Relaxed structures from a DFT study of the etch step (*O)2SiF2 + CHF3(g) → (*O)SiF3 + *OCHF2 (CHF3 breaking the Si-O back bond; once the site has reacted with 1 HF) on α-cristobalite SiO2(101) with 4.9 single silanols per nm²

They can include metastable forms, forms that only their symmetry keeps from distorting, and reference structures, such as a clean host or a free molecule. Many lattices were held, and may come from another functional. Learned potentials proposed many of the starting structures, and made any amorphous part.

A slab (1 C, 5 F, 17 H, 63 O and 32 Si atoms), relaxed in r2SCAN+rVV10 with the first 40 atoms held:
118
Lattice="12.8567 0 0 -2.0524 12.6918 0 0 0 25" pbc="T T F"
H 7.08 2.814 6
H 3.353 5.987 6
H -0.375 9.16 6
H 8.755 12.333 6
H 1.73 0.184 6.474
H 10.859 3.357 6.474
H 7.132 6.53 6.474
H 3.405 9.703 6.474
O 5.86 1.102 7.332
O 2.133 4.275 7.332
O 11.262 7.448 7.332
O 7.535 10.621 7.332
Si 6.589 2.542 7.355
Si 2.862 5.715 7.355
Si -0.866 8.888 7.355
Si 8.264 12.061 7.355
Si 2.254 0.295 7.843
O 9.267 0.518 7.774
Si 11.383 3.467 7.843
O 5.539 3.691 7.774
Si 7.656 6.64 7.843
O 1.812 6.864 7.774
Si 3.929 9.813 7.843
O 10.941 10.037 7.774
O 0 2.816 7.898
O 9.129 5.989 7.898
O 5.402 9.162 7.898
O 1.675 12.335 7.898
Si 5.232 0.017 8.345
O 2.383 1.84 8.29
Si 1.505 3.19 8.345
O 11.512 5.013 8.29
Si 10.634 6.363 8.345
O 7.785 8.186 8.29
Si 6.907 9.536 8.345
O 4.058 11.358 8.29
O 7.806 2.577 8.414
O 4.078 5.75 8.414
O 0.351 8.923 8.414
O 9.481 12.096 8.414
Si 9.108 1.721 8.847
O 10.408 2.675 8.867
Si 5.378 4.892 8.853
O 6.679 5.849 8.862
Si 1.649 8.065 8.857
O 2.952 9.022 8.864
Si 10.779 11.238 8.852
O -0.771 12.19 8.864
O 1.515 3.847 9.814
O 10.647 7.031 9.813
O 6.948 10.147 9.83
O 5.286 0.613 9.853
O 8.917 1.12 10.344
O 5.193 4.295 10.341
O 1.446 7.512 10.36
O 10.562 10.683 10.351
H 5.322 11.934 10.795
O 0.004 2.225 11.221
Si 0.809 3.633 11.245
O 9.046 5.505 11.217
Si 9.928 6.862 11.243
Si 4.556 0.483 11.29
Si 6.214 9.982 11.263
O 1.731 11.759 11.349
O 5.435 8.571 11.357
O 5.16 11.208 11.41
O 3.507 1.7 11.492
O -0.203 4.855 11.544
O 8.967 8.121 11.548
Si 9.395 1.494 11.855
Si 5.64 4.537 11.882
Si 1.895 7.718 11.907
Si 11.033 10.929 11.882
O 9.563 3.083 12.046
O -0.359 10.295 12.104
O 10.82 0.828 12.205
O 7.113 3.926 12.156
O 5.744 6.107 12.216
O 3.36 7.101 12.152
O -1.703 12.502 12.23
Si 8.651 4.391 12.33
O 1.99 9.282 12.308
Si 12.386 1.19 12.386
O 1.962 3.655 12.381
O 11.078 6.819 12.383
Si 4.906 7.474 12.437
O 7.371 10.069 12.397
Si 1.182 10.671 12.415
O 5.65 0.647 12.463
Si 3.286 2.779 12.694
Si -0.455 5.947 12.718
Si 8.695 9.197 12.731
O 8.29 0.877 12.846
O 4.57 3.755 12.812
O 0.816 6.941 12.835
O 9.967 10.193 12.849
Si 6.863 0.587 13.502
O -0.197 1.889 13.829
O 8.922 4.984 13.816
O 5.062 8.029 13.944
O 1.384 11.376 13.871
O 2.923 2.016 14.086
H 9.84 4.957 14.127
O -0.822 5.191 14.114
O 8.336 8.46 14.132
H 0.709 1.812 14.167
H 7.613 11.696 14.226
F 4.862 11.897 14.25
H 3.412 1.221 14.325
H -0.426 4.327 14.283
H 5.952 8.218 14.27
H 8.803 7.654 14.377
F 6.565 1.67 14.604
H 1.501 10.809 14.637
C 7.947 12.009 15.218
F 9.288 12.049 15.28
F 9.533 0.544 15.508
F 7.51 11.164 16.159

A slab (1 C, 5 F, 17 H, 63 O and 32 Si atoms), relaxed in r2SCAN+rVV10 with the first 40 atoms held:
118
Lattice="12.8567 0 0 -2.0524 12.6918 0 0 0 25" pbc="T T F"
H 7.08 2.814 6
H 3.353 5.987 6
H -0.375 9.16 6
H 8.755 12.333 6
H 1.73 0.184 6.474
H 10.859 3.357 6.474
H 7.132 6.53 6.474
H 3.405 9.703 6.474
O 5.86 1.102 7.332
O 2.133 4.275 7.332
O 11.262 7.448 7.332
O 7.535 10.621 7.332
Si 6.589 2.542 7.355
Si 2.862 5.715 7.355
Si -0.866 8.888 7.355
Si 8.264 12.061 7.355
Si 2.254 0.295 7.843
O 9.267 0.518 7.774
Si 11.383 3.467 7.843
O 5.539 3.691 7.774
Si 7.656 6.64 7.843
O 1.812 6.864 7.774
Si 3.929 9.813 7.843
O 10.941 10.037 7.774
O 0 2.816 7.898
O 9.129 5.989 7.898
O 5.402 9.162 7.898
O 1.675 12.335 7.898
Si 5.232 0.017 8.345
O 2.383 1.84 8.29
Si 1.505 3.19 8.345
O 11.512 5.013 8.29
Si 10.634 6.363 8.345
O 7.785 8.186 8.29
Si 6.907 9.536 8.345
O 4.058 11.358 8.29
O 7.806 2.577 8.414
O 4.078 5.75 8.414
O 0.351 8.923 8.414
O 9.481 12.096 8.414
Si 9.105 1.72 8.846
Si 10.776 11.238 8.845
O 10.411 2.672 8.872
Si 5.377 4.892 8.857
O 6.683 5.843 8.866
Si 1.649 8.061 8.851
O 2.95 9.022 8.867
O -0.773 12.19 8.867
O 1.55 3.958 9.754
O 10.674 7.01 9.821
O 6.936 10.149 9.831
O 5.236 0.59 9.882
O 1.444 7.459 10.335
O 10.537 10.66 10.331
O 8.918 1.142 10.354
O 5.199 4.293 10.351
O 0.455 2.125 11.167
Si 0.971 3.657 11.214
O 9.239 5.333 11.223
Si 4.508 0.397 11.314
Si 10.018 6.752 11.267
O 5.55 8.419 11.268
Si 6.25 9.879 11.274
O 1.674 11.674 11.307
O 3.498 1.637 11.595
O -0.189 4.708 11.603
O 9.01 7.96 11.617
O 5.119 10.986 11.589
O 11.153 0.852 11.813
Si 9.639 1.374 11.777
Si 11.089 10.812 11.84
H 5.457 11.854 11.843
Si 5.731 4.467 11.876
Si 1.959 7.621 11.862
O 3.432 7.003 12.045
O -0.339 10.075 11.972
O 7.212 3.855 12.061
O 9.622 2.915 12.223
O -1.51 12.364 12.23
Si -0.18 1.115 12.26
O 2.173 3.845 12.271
Si 8.741 4.268 12.347
O 5.816 6.018 12.289
O 2.057 9.184 12.267
Si 1.172 10.527 12.336
O 11.183 6.751 12.39
Si 4.964 7.392 12.383
O 7.445 9.955 12.369
O 5.567 0.45 12.567
Si 3.342 2.822 12.706
Si -0.376 5.855 12.744
Si 8.754 9.092 12.748
O 8.854 0.368 12.829
O 4.739 3.62 12.844
O 0.921 6.817 12.815
O 10.016 10.115 12.833
O -0.073 1.799 13.73
H 8.409 12.07 13.673
O 8.93 4.93 13.82
O 1.285 11.21 13.808
O 5.038 8.024 13.868
C 7.487 12.596 13.933
Si 5.843 0.213 14.122
H 0.836 1.854 14.08
O 2.771 2.24 14.113
H 9.82 4.871 14.195
O -0.733 5.145 14.165
H 5.898 8.286 14.216
O 8.427 8.405 14.182
H -0.362 4.271 14.331
H 8.773 7.524 14.359
F 4.113 11.416 14.46
F 6.974 1.177 14.608
H 3.308 1.61 14.613
H 1.417 10.632 14.564
F 6.685 11.765 14.616
F 9.845 0.948 14.749
F 4.626 0.608 15.064

A slab (1 C, 5 F, 17 H, 63 O and 32 Si atoms), relaxed in r2SCAN+rVV10 with the first 40 atoms held:
118
Lattice="12.8567 0 0 -2.0524 12.6918 0 0 0 25" pbc="T T F"
H 7.08 2.814 6
H 3.353 5.987 6
H -0.375 9.16 6
H 8.755 12.333 6
H 1.73 0.184 6.474
H 10.859 3.357 6.474
H 7.132 6.53 6.474
H 3.405 9.703 6.474
O 5.86 1.102 7.332
O 2.133 4.275 7.332
O 11.262 7.448 7.332
O 7.535 10.621 7.332
Si 6.589 2.542 7.355
Si 2.862 5.715 7.355
Si -0.866 8.888 7.355
Si 8.264 12.061 7.355
Si 2.254 0.295 7.843
O 9.267 0.518 7.774
Si 11.383 3.467 7.843
O 5.539 3.691 7.774
Si 7.656 6.64 7.843
O 1.812 6.864 7.774
Si 3.929 9.813 7.843
O 10.941 10.037 7.774
O 0 2.816 7.898
O 9.129 5.989 7.898
O 5.402 9.162 7.898
O 1.675 12.335 7.898
Si 5.232 0.017 8.345
O 2.383 1.84 8.29
Si 1.505 3.19 8.345
O 11.512 5.013 8.29
Si 10.634 6.363 8.345
O 7.785 8.186 8.29
Si 6.907 9.536 8.345
O 4.058 11.358 8.29
O 7.806 2.577 8.414
O 4.078 5.75 8.414
O 0.351 8.923 8.414
O 9.481 12.096 8.414
Si 9.107 1.72 8.847
O 10.407 2.674 8.867
Si 5.379 4.893 8.852
O 6.679 5.849 8.863
Si 1.65 8.065 8.856
O 2.953 9.023 8.864
Si 10.779 11.238 8.852
O -0.771 12.19 8.863
O 1.518 3.856 9.812
O 10.64 7.03 9.814
O 6.951 10.149 9.828
O 5.285 0.615 9.852
O 8.908 1.116 10.341
O 5.196 4.294 10.34
O 10.569 10.676 10.349
O 1.448 7.506 10.357
H 5.326 11.929 10.759
O 0.026 2.229 11.22
Si 0.819 3.641 11.245
O 9.065 5.505 11.247
Si 4.562 0.488 11.292
Si 9.935 6.872 11.253
Si 6.221 9.989 11.264
O 5.434 8.581 11.356
O 5.165 11.219 11.394
O 1.737 11.764 11.357
O 3.514 1.707 11.497
O -0.197 4.858 11.553
O 8.974 8.128 11.565
Si 9.404 1.47 11.851
Si 5.648 4.542 11.879
Si 1.907 7.713 11.899
Si 11.047 10.928 11.877
O 9.561 3.062 12.056
O 3.371 7.09 12.139
O -0.345 10.294 12.099
O 10.841 0.818 12.16
O 7.119 3.925 12.158
O 5.759 6.113 12.208
O -1.677 12.503 12.212
Si 8.659 4.376 12.337
O 2.013 9.279 12.291
Si 12.399 1.184 12.37
O 1.974 3.668 12.378
O 11.096 6.836 12.381
Si 4.913 7.475 12.43
O 7.371 10.072 12.397
Si 1.196 10.663 12.415
O 5.661 0.663 12.461
Si 3.295 2.789 12.695
Si -0.445 5.955 12.723
Si 8.7 9.217 12.742
O 8.31 0.841 12.846
O 4.58 3.764 12.815
O 0.832 6.943 12.836
O 9.98 10.204 12.852
Si 6.884 0.52 13.48
O -0.202 1.863 13.826
O 8.919 4.931 13.842
O 5.062 8.024 13.941
O 1.396 11.333 13.888
O 2.93 2.036 14.092
H 9.842 4.931 14.145
O -0.824 5.215 14.121
O 8.351 8.477 14.146
H 0.707 1.813 14.159
F 4.824 11.809 14.185
H -0.462 4.34 14.307
H 5.947 8.248 14.256
H 3.44 1.262 14.354
H 8.859 7.702 14.404
F 6.619 1.572 14.633
H 1.733 10.769 14.589
F 9.616 1.408 15.459
H 8.456 3.043 15.583
F 10.417 3.392 15.841
C 9.345 2.593 16.025
F 9.193 2.404 17.34

A slab (1 C, 5 F, 17 H, 63 O and 32 Si atoms), relaxed in r2SCAN+rVV10 with the first 40 atoms held:
118
Lattice="12.8567 0 0 -2.0524 12.6918 0 0 0 25" pbc="T T F"
H 7.08 2.814 6
H 3.353 5.987 6
H -0.375 9.16 6
H 8.755 12.333 6
H 1.73 0.184 6.474
H 10.859 3.357 6.474
H 7.132 6.53 6.474
H 3.405 9.703 6.474
O 5.86 1.102 7.332
O 2.133 4.275 7.332
O 11.262 7.448 7.332
O 7.535 10.621 7.332
Si 6.589 2.542 7.355
Si 2.862 5.715 7.355
Si -0.866 8.888 7.355
Si 8.264 12.061 7.355
Si 2.254 0.295 7.843
O 9.267 0.518 7.774
Si 11.383 3.467 7.843
O 5.539 3.691 7.774
Si 7.656 6.64 7.843
O 1.812 6.864 7.774
Si 3.929 9.813 7.843
O 10.941 10.037 7.774
O 0 2.816 7.898
O 9.129 5.989 7.898
O 5.402 9.162 7.898
O 1.675 12.335 7.898
Si 5.232 0.017 8.345
O 2.383 1.84 8.29
Si 1.505 3.19 8.345
O 11.512 5.013 8.29
Si 10.634 6.363 8.345
O 7.785 8.186 8.29
Si 6.907 9.536 8.345
O 4.058 11.358 8.29
O 7.806 2.577 8.414
O 4.078 5.75 8.414
O 0.351 8.923 8.414
O 9.481 12.096 8.414
Si 9.107 1.721 8.849
Si 10.779 11.236 8.85
O 10.408 2.675 8.869
Si 5.375 4.892 8.851
O 6.681 5.843 8.865
Si 1.653 8.067 8.851
O 2.953 9.027 8.862
O -0.773 12.191 8.864
O 5.304 0.625 9.843
O 1.49 3.847 9.818
O 10.653 6.999 9.829
O 6.955 10.159 9.826
O 8.91 1.131 10.349
O 5.154 4.294 10.333
O 10.573 10.649 10.337
O 1.475 7.511 10.352
H 5.23 11.825 10.788
Si 4.566 0.483 11.271
O 0.026 2.251 11.289
Si 0.826 3.661 11.277
O 9.096 5.481 11.299
Si 9.979 6.84 11.284
O 5.541 8.5 11.334
Si 6.259 9.946 11.271
O 1.738 11.762 11.301
O 3.513 1.691 11.485
O 5.159 11.129 11.453
O -0.17 4.884 11.613
O 9.015 8.1 11.579
Si 9.405 1.444 11.866
Si 5.647 4.488 11.864
Si 1.964 7.74 11.881
Si 11.073 10.904 11.857
O 7.12 3.834 12.044
O 9.566 3.028 12.137
O 3.423 7.099 12.112
O -0.315 10.272 12.07
O 10.842 0.779 12.161
O 5.788 6.045 12.245
O -1.656 12.484 12.159
Si 8.632 4.336 12.334
O 2.082 9.31 12.258
O 5.671 0.625 12.435
Si 12.402 1.146 12.375
O 2.011 3.673 12.377
O 11.127 6.809 12.421
Si 4.972 7.433 12.422
O 7.415 10.049 12.398
Si 1.222 10.666 12.375
Si 3.301 2.759 12.696
Si 8.742 9.194 12.748
O 4.608 3.704 12.825
Si -0.367 6 12.786
O 0.886 7.015 12.831
O 8.321 0.792 12.863
O 10.019 10.189 12.852
Si 6.87 0.56 13.487
O 8.828 4.97 13.822
O 1.405 11.364 13.84
O -0.246 1.714 13.885
O 5.121 8.011 13.923
O 2.92 1.98 14.074
H 0.669 1.887 14.156
H 6.01 8.212 14.242
O 8.403 8.458 14.157
H 3.325 1.123 14.253
O -0.45 5.356 14.26
F 4.785 11.902 14.29
H 8.899 7.664 14.384
F 6.594 1.698 14.545
H 11.656 4.81 14.508
H 1.785 10.829 14.542
H 8.626 4.398 14.57
F 9.161 2.405 15.405
H 11.072 1.763 15.469
C 10.368 2.394 16.011
F 10.806 3.674 16.031
F 10.194 2 17.271

A slab (1 C, 5 F, 17 H, 63 O and 32 Si atoms), relaxed in r2SCAN+rVV10 with the first 40 atoms held:
118
Lattice="12.8567 0 0 -2.0524 12.6918 0 0 0 25" pbc="T T F"
H 7.08 2.814 6
H 3.353 5.987 6
H -0.375 9.16 6
H 8.755 12.333 6
H 1.73 0.184 6.474
H 10.859 3.357 6.474
H 7.132 6.53 6.474
H 3.405 9.703 6.474
O 5.86 1.102 7.332
O 2.133 4.275 7.332
O 11.262 7.448 7.332
O 7.535 10.621 7.332
Si 6.589 2.542 7.355
Si 2.862 5.715 7.355
Si -0.866 8.888 7.355
Si 8.264 12.061 7.355
Si 2.254 0.295 7.843
O 9.267 0.518 7.774
Si 11.383 3.467 7.843
O 5.539 3.691 7.774
Si 7.656 6.64 7.843
O 1.812 6.864 7.774
Si 3.929 9.813 7.843
O 10.941 10.037 7.774
O 0 2.816 7.898
O 9.129 5.989 7.898
O 5.402 9.162 7.898
O 1.675 12.335 7.898
Si 5.232 0.017 8.345
O 2.383 1.84 8.29
Si 1.505 3.19 8.345
O 11.512 5.013 8.29
Si 10.634 6.363 8.345
O 7.785 8.186 8.29
Si 6.907 9.536 8.345
O 4.058 11.358 8.29
O 7.806 2.577 8.414
O 4.078 5.75 8.414
O 0.351 8.923 8.414
O 9.481 12.096 8.414
Si 9.108 1.721 8.848
O 10.408 2.674 8.867
Si 5.379 4.893 8.852
O 6.679 5.849 8.862
Si 1.649 8.065 8.857
O 2.952 9.023 8.864
Si 10.778 11.238 8.852
O -0.771 12.189 8.865
O 1.517 3.849 9.814
O 10.652 7.036 9.81
O 6.954 10.147 9.83
O 5.276 0.609 9.856
O 8.916 1.127 10.349
O 5.2 4.293 10.339
O 10.553 10.682 10.348
O 1.448 7.506 10.358
H 5.351 11.952 10.771
O 0.017 2.217 11.215
Si 0.813 3.629 11.243
O 9.058 5.501 11.206
Si 9.934 6.862 11.238
Si 4.561 0.485 11.302
Si 6.22 9.995 11.264
O 5.421 8.597 11.362
O 5.186 11.239 11.401
O 1.735 11.763 11.378
O 3.522 1.71 11.515
O -0.205 4.847 11.545
O 8.966 8.115 11.544
Si 9.401 1.497 11.861
Si 5.651 4.553 11.875
Si 1.898 7.714 11.904
Si 11.031 10.92 11.878
O 9.57 3.086 12.057
O 3.365 7.098 12.149
O -0.363 10.277 12.085
O 10.828 0.829 12.199
O 7.121 3.938 12.159
O 5.759 6.127 12.19
O -1.7 12.491 12.23
Si 8.661 4.398 12.328
O 1.989 9.277 12.301
Si 12.396 1.184 12.381
O 1.964 3.656 12.38
O 11.084 6.819 12.378
Si 4.908 7.483 12.432
O 7.376 10.068 12.399
Si 1.172 10.661 12.422
O 5.668 0.645 12.464
Si 3.3 2.803 12.703
Si -0.453 5.943 12.716
Si 8.697 9.187 12.73
O 4.58 3.785 12.813
O 0.822 6.933 12.833
O 8.305 0.884 12.864
O 9.968 10.183 12.85
Si 6.88 0.543 13.499
O -0.184 1.889 13.821
O 8.933 5.009 13.808
O 5.068 8.018 13.946
O 1.347 11.348 13.886
O 2.945 2.075 14.114
H 9.852 4.98 14.119
O -0.825 5.189 14.111
O 8.343 8.439 14.127
H 0.716 1.803 14.168
H 7.678 11.686 14.243
F 4.897 11.828 14.197
H -0.431 4.324 14.281
H 8.765 7.597 14.329
H 5.957 8.219 14.267
H 3.551 1.415 14.466
F 6.562 1.578 14.645
H 1.256 10.793 14.665
C 8.03 12.004 15.226
F 9.37 12.097 15.247
F 9.578 0.518 15.541
F 7.656 11.137 16.173

A slab (1 C, 5 F, 17 H, 63 O and 32 Si atoms), relaxed in r2SCAN+rVV10 with the first 40 atoms held:
118
Lattice="12.8567 0 0 -2.0524 12.6918 0 0 0 25" pbc="T T F"
H 7.08 2.814 6
H 3.353 5.987 6
H -0.375 9.16 6
H 8.755 12.333 6
H 1.73 0.184 6.474
H 10.859 3.357 6.474
H 7.132 6.53 6.474
H 3.405 9.703 6.474
O 5.86 1.102 7.332
O 2.133 4.275 7.332
O 11.262 7.448 7.332
O 7.535 10.621 7.332
Si 6.589 2.542 7.355
Si 2.862 5.715 7.355
Si -0.866 8.888 7.355
Si 8.264 12.061 7.355
Si 2.254 0.295 7.843
O 9.267 0.518 7.774
Si 11.383 3.467 7.843
O 5.539 3.691 7.774
Si 7.656 6.64 7.843
O 1.812 6.864 7.774
Si 3.929 9.813 7.843
O 10.941 10.037 7.774
O 0 2.816 7.898
O 9.129 5.989 7.898
O 5.402 9.162 7.898
O 1.675 12.335 7.898
Si 5.232 0.017 8.345
O 2.383 1.84 8.29
Si 1.505 3.19 8.345
O 11.512 5.013 8.29
Si 10.634 6.363 8.345
O 7.785 8.186 8.29
Si 6.907 9.536 8.345
O 4.058 11.358 8.29
O 7.806 2.577 8.414
O 4.078 5.75 8.414
O 0.351 8.923 8.414
O 9.481 12.096 8.414
Si 10.779 11.236 8.849
Si 9.107 1.72 8.851
O 10.408 2.673 8.867
Si 5.379 4.893 8.852
O 6.679 5.849 8.862
Si 1.65 8.066 8.854
O 2.952 9.023 8.863
O -0.773 12.192 8.864
O 5.272 0.623 9.848
O 1.516 3.855 9.813
O 10.646 7.034 9.812
O 6.957 10.152 9.827
O 5.197 4.303 10.342
O 10.568 10.652 10.337
O 8.916 1.12 10.352
O 1.45 7.502 10.353
H 5.36 11.967 10.77
O 0.004 2.26 11.238
Si 0.815 3.663 11.248
O 9.055 5.52 11.232
Si 9.933 6.88 11.247
Si 4.558 0.509 11.294
Si 6.226 10.009 11.264
O 5.427 8.609 11.365
O 5.182 11.247 11.389
O 1.721 11.793 11.372
O 3.52 1.736 11.506
O -0.189 4.89 11.549
O 8.979 8.143 11.552
Si 9.399 1.492 11.865
Si 5.654 4.565 11.877
Si 1.912 7.728 11.892
Si 11.049 10.921 11.86
O 9.561 3.084 12.042
O 3.373 7.1 12.139
O -0.344 10.293 12.098
O 10.834 0.836 12.203
O 7.12 3.943 12.156
O 5.767 6.139 12.196
O -1.682 12.504 12.15
Si 8.661 4.396 12.336
O 2.023 9.297 12.263
O 5.675 0.679 12.443
Si 12.406 1.183 12.363
O 1.964 3.678 12.387
O 11.087 6.845 12.383
Si 4.913 7.494 12.43
O 7.379 10.088 12.398
Si 1.196 10.672 12.416
Si 3.301 2.823 12.7
Si -0.443 5.984 12.722
Si 8.704 9.221 12.736
O 4.58 3.803 12.818
O 0.832 6.974 12.837
O 8.314 0.866 12.877
O 9.977 10.222 12.851
Si 6.873 0.543 13.493
O -0.16 1.783 13.848
O 8.93 4.985 13.823
O 5.053 8.035 13.945
O 1.394 11.315 13.897
H 0.762 1.747 14.147
O 2.943 2.086 14.107
O -0.806 5.242 14.125
O 8.366 8.471 14.136
H 9.831 4.898 14.168
F 4.818 11.822 14.178
H 8.789 7.626 14.326
H 5.929 8.284 14.263
H -0.322 4.446 14.369
H 3.571 1.461 14.483
F 6.559 1.583 14.635
H 1.686 10.733 14.603
H 10.64 0.263 14.775
F 9.954 2.133 15.046
C 10.186 0.9 15.535
F 9.013 0.39 15.94
F 10.983 1.02 16.602

A slab (1 C, 5 F, 17 H, 63 O and 32 Si atoms), relaxed in r2SCAN+rVV10 with the first 40 atoms held:
118
Lattice="12.8567 0 0 -2.0524 12.6918 0 0 0 25" pbc="T T F"
H 7.08 2.814 6
H 3.353 5.987 6
H -0.375 9.16 6
H 8.755 12.333 6
H 1.73 0.184 6.474
H 10.859 3.357 6.474
H 7.132 6.53 6.474
H 3.405 9.703 6.474
O 5.86 1.102 7.332
O 2.133 4.275 7.332
O 11.262 7.448 7.332
O 7.535 10.621 7.332
Si 6.589 2.542 7.355
Si 2.862 5.715 7.355
Si -0.866 8.888 7.355
Si 8.264 12.061 7.355
Si 2.254 0.295 7.843
O 9.267 0.518 7.774
Si 11.383 3.467 7.843
O 5.539 3.691 7.774
Si 7.656 6.64 7.843
O 1.812 6.864 7.774
Si 3.929 9.813 7.843
O 10.941 10.037 7.774
O 0 2.816 7.898
O 9.129 5.989 7.898
O 5.402 9.162 7.898
O 1.675 12.335 7.898
Si 5.232 0.017 8.345
O 2.383 1.84 8.29
Si 1.505 3.19 8.345
O 11.512 5.013 8.29
Si 10.634 6.363 8.345
O 7.785 8.186 8.29
Si 6.907 9.536 8.345
O 4.058 11.358 8.29
O 7.806 2.577 8.414
O 4.078 5.75 8.414
O 0.351 8.923 8.414
O 9.481 12.096 8.414
Si 9.101 1.717 8.847
Si 10.775 11.236 8.847
O 10.41 2.667 8.871
Si 5.38 4.892 8.855
O 6.683 5.845 8.864
Si 1.651 8.064 8.852
O 2.951 9.024 8.865
O -0.775 12.192 8.869
O 1.552 3.897 9.79
O 10.678 7.032 9.811
O 6.953 10.172 9.821
O 5.22 0.617 9.861
O 1.468 7.466 10.341
O 10.535 10.651 10.33
O 8.883 1.136 10.35
O 5.221 4.294 10.351
O 9.314 5.316 11.212
Si 4.552 0.427 11.313
O 0.431 2.142 11.315
Si 0.999 3.652 11.274
Si 10.041 6.762 11.263
O 5.633 8.414 11.254
Si 6.285 9.897 11.27
O 1.749 11.701 11.417
O -0.131 4.742 11.643
O 8.989 7.928 11.631
O 5.1 10.936 11.58
O 11.119 0.77 11.722
O 3.538 1.64 11.664
Si 9.621 1.349 11.766
Si 11.11 10.776 11.834
Si 5.787 4.479 11.863
Si 2.015 7.649 11.858
O -0.292 10.093 11.915
H 5.284 11.835 11.872
O 7.27 3.861 12.033
O 3.49 7.023 12.021
O 9.678 2.895 12.208
Si 12.607 1.049 12.275
O 2.207 3.821 12.331
Si 8.802 4.255 12.33
O 5.88 6.029 12.273
O 2.121 9.211 12.253
O -1.533 12.329 12.254
O 5.794 0.528 12.41
O 11.223 6.794 12.368
Si 5.025 7.401 12.366
O 7.49 10.005 12.359
Si 1.192 10.521 12.389
Si -0.332 5.918 12.75
Si 8.764 9.087 12.748
Si 3.419 2.842 12.766
O 4.801 3.658 12.85
O 0.98 6.857 12.825
O 10.08 10.03 12.829
O 8.843 0.456 12.896
C 5.616 0.382 13.749
O -0.164 1.695 13.78
O 8.992 4.909 13.807
O 5.099 8.036 13.85
O 1.119 11.042 13.924
H 4.623 0.647 14.12
F 3.826 11.775 14.105
O 3.111 2.244 14.244
H 9.895 4.901 14.158
O -0.721 5.256 14.189
H 5.967 8.271 14.201
O 8.387 8.412 14.178
Si 9.253 0.012 14.381
F 6.538 1.139 14.393
H 2.214 1.913 14.376
H 8.731 7.531 14.363
F 8.733 12.301 14.436
H 12.344 1.129 14.479
H -0.185 4.52 14.5
H 1.896 10.869 14.465
F 6.385 11.473 14.877
F 9.119 1.196 15.4

A slab (1 C, 5 F, 17 H, 63 O and 32 Si atoms), relaxed in r2SCAN+rVV10 with the first 40 atoms held:
118
Lattice="12.8567 0 0 -2.0524 12.6918 0 0 0 25" pbc="T T F"
H 7.08 2.814 6
H 3.353 5.987 6
H -0.375 9.16 6
H 8.755 12.333 6
H 1.73 0.184 6.474
H 10.859 3.357 6.474
H 7.132 6.53 6.474
H 3.405 9.703 6.474
O 5.86 1.102 7.332
O 2.133 4.275 7.332
O 11.262 7.448 7.332
O 7.535 10.621 7.332
Si 6.589 2.542 7.355
Si 2.862 5.715 7.355
Si -0.866 8.888 7.355
Si 8.264 12.061 7.355
Si 2.254 0.295 7.843
O 9.267 0.518 7.774
Si 11.383 3.467 7.843
O 5.539 3.691 7.774
Si 7.656 6.64 7.843
O 1.812 6.864 7.774
Si 3.929 9.813 7.843
O 10.941 10.037 7.774
O 0 2.816 7.898
O 9.129 5.989 7.898
O 5.402 9.162 7.898
O 1.675 12.335 7.898
Si 5.232 0.017 8.345
O 2.383 1.84 8.29
Si 1.505 3.19 8.345
O 11.512 5.013 8.29
Si 10.634 6.363 8.345
O 7.785 8.186 8.29
Si 6.907 9.536 8.345
O 4.058 11.358 8.29
O 7.806 2.577 8.414
O 4.078 5.75 8.414
O 0.351 8.923 8.414
O 9.481 12.096 8.414
Si 9.103 1.717 8.85
Si 10.774 11.237 8.845
O 10.409 2.669 8.872
Si 5.378 4.892 8.857
O 6.681 5.847 8.864
Si 1.651 8.062 8.855
O 2.95 9.026 8.865
O -0.77 12.186 8.868
O 1.573 3.932 9.771
O 10.679 7.032 9.81
O 6.949 10.169 9.825
O 5.206 0.588 9.872
O 1.475 7.459 10.342
O 10.512 10.668 10.327
O 8.905 1.129 10.359
O 5.219 4.293 10.352
O 0.498 2.095 11.19
Si 1.005 3.628 11.238
O 9.273 5.335 11.197
Si 10.036 6.761 11.26
O 5.592 8.468 11.316
Si 6.309 9.914 11.288
Si 4.599 0.445 11.358
H 5.416 11.949 11.456
O -0.157 4.683 11.617
O 9.002 7.939 11.633
O 5.179 11.027 11.612
O 1.887 11.698 11.612
O 11.168 0.838 11.728
O 3.56 1.638 11.683
Si 9.662 1.381 11.769
O -0.26 10.113 11.802
Si -1.723 10.79 11.814
Si 5.774 4.489 11.867
Si 2 7.617 11.869
O 7.252 3.864 12.049
O 3.483 7.008 12.045
Si 12.672 1.077 12.247
O 9.677 2.931 12.185
O -1.501 12.338 12.243
O 2.19 3.812 12.317
Si 8.784 4.275 12.325
O 5.883 6.046 12.256
O 2.106 9.174 12.283
O 5.896 0.697 12.363
O 11.22 6.755 12.363
Si 5.011 7.402 12.395
O 7.524 10.01 12.363
Si 1.178 10.484 12.435
Si -0.348 5.853 12.735
Si 3.401 2.847 12.77
O 0.963 6.796 12.809
Si 8.804 9.097 12.754
O 10.137 10.014 12.819
O 8.919 0.476 12.907
O 4.773 3.688 12.857
C 6.046 0.303 13.634
O -0.153 1.77 13.721
H 4.477 12.024 13.747
O 8.983 4.926 13.801
O 5.098 8.005 13.894
O 0.903 10.861 13.982
H 0.701 1.73 14.178
O 2.912 2.28 14.215
H 9.886 4.9 14.152
O -0.734 5.164 14.16
H 5.977 8.191 14.247
O 8.42 8.43 14.185
F 4.798 0.209 14.275
F 6.707 1.251 14.331
F 8.765 12.041 14.341
H -0.344 4.304 14.352
H 8.805 7.572 14.397
Si 7.338 12.69 14.366
H 1.633 11.154 14.53
H 3.506 1.669 14.663
F 6.335 11.62 14.924
F 9.441 1.206 15.362
